Relaxed point defects in AlNbRu2 (Fm-3m)

Each is one defect in a periodic cell, named by the atoms that it adds and removes. Nearby atoms may have rearranged, and its site needn't be the most stable one. Unless it was free, the lattice is the bulk crystal's, which may come from another functional.

One Al vacancy (Al15Nb16Ru32), relaxed in r2SCAN:
63
Lattice="-6.1542 6.1542 -6.1542 6.1542 6.1542 -6.1542 6.1542 -6.1542 -6.1542" pbc="T T T"
Ru 4.616 4.616 -13.846
Al 3.074 3.074 -12.308
Nb 6.154 3.077 -12.308
Nb 3.077 6.154 -12.308
Ru 1.538 1.538 -10.77
Ru 4.617 1.538 -10.77
Ru 7.692 1.538 -10.77
Ru 1.538 4.617 -10.77
Ru 4.616 4.616 -10.771
Ru 1.538 7.692 -10.77
Nb 0 0 -9.282
Al 3.074 0 -9.234
Nb 6.154 0 -9.231
Al 9.234 0 -9.234
Al 0 3.074 -9.234
Nb 3.077 3.077 -9.231
Al 6.154 3.08 -9.228
Nb 0 6.154 -9.231
Al 3.08 6.154 -9.228
Al 0 9.234 -9.234
Ru 1.538 -1.538 -7.692
Ru 4.616 -1.537 -7.693
Ru 7.693 -1.537 -7.693
Ru -1.538 1.538 -7.692
Ru 1.538 1.538 -7.692
Ru 4.616 1.537 -7.693
Ru 7.693 1.537 -7.693
Ru -1.537 4.616 -7.693
Ru 1.537 4.616 -7.693
Ru 4.616 4.616 -7.692
Ru -1.537 7.693 -7.693
Ru 1.537 7.693 -7.693
Al 3.08 -3.08 -6.154
Nb 6.154 -3.128 -6.154
Al 0 0 -6.154
Nb 3.077 0 -6.154
Al 6.154 0 -6.154
Al -3.08 3.08 -6.154
Nb 0 3.077 -6.154
Al 3.08 3.08 -6.154
Nb 6.154 3.128 -6.154
Nb -3.128 6.154 -6.154
Al 0 6.154 -6.154
Nb 3.128 6.154 -6.154
Ru 4.616 -4.616 -4.616
Ru 1.538 -1.538 -4.617
Ru 4.616 -1.537 -4.616
Ru -1.538 1.538 -4.617
Ru 1.538 1.538 -4.617
Ru 4.616 1.537 -4.616
Ru -4.616 4.616 -4.616
Ru -1.537 4.616 -4.616
Ru 1.537 4.616 -4.616
Ru 4.616 4.616 -4.616
Nb 3.077 -3.077 -3.077
Al 3.074 0 -3.074
Nb -3.077 3.077 -3.077
Al 0 3.074 -3.074
Nb 3.077 3.077 -3.077
Nb 0 0 -3.026
Ru 1.538 -1.538 -1.538
Ru -1.538 1.538 -1.538
Ru 1.538 1.538 -1.538
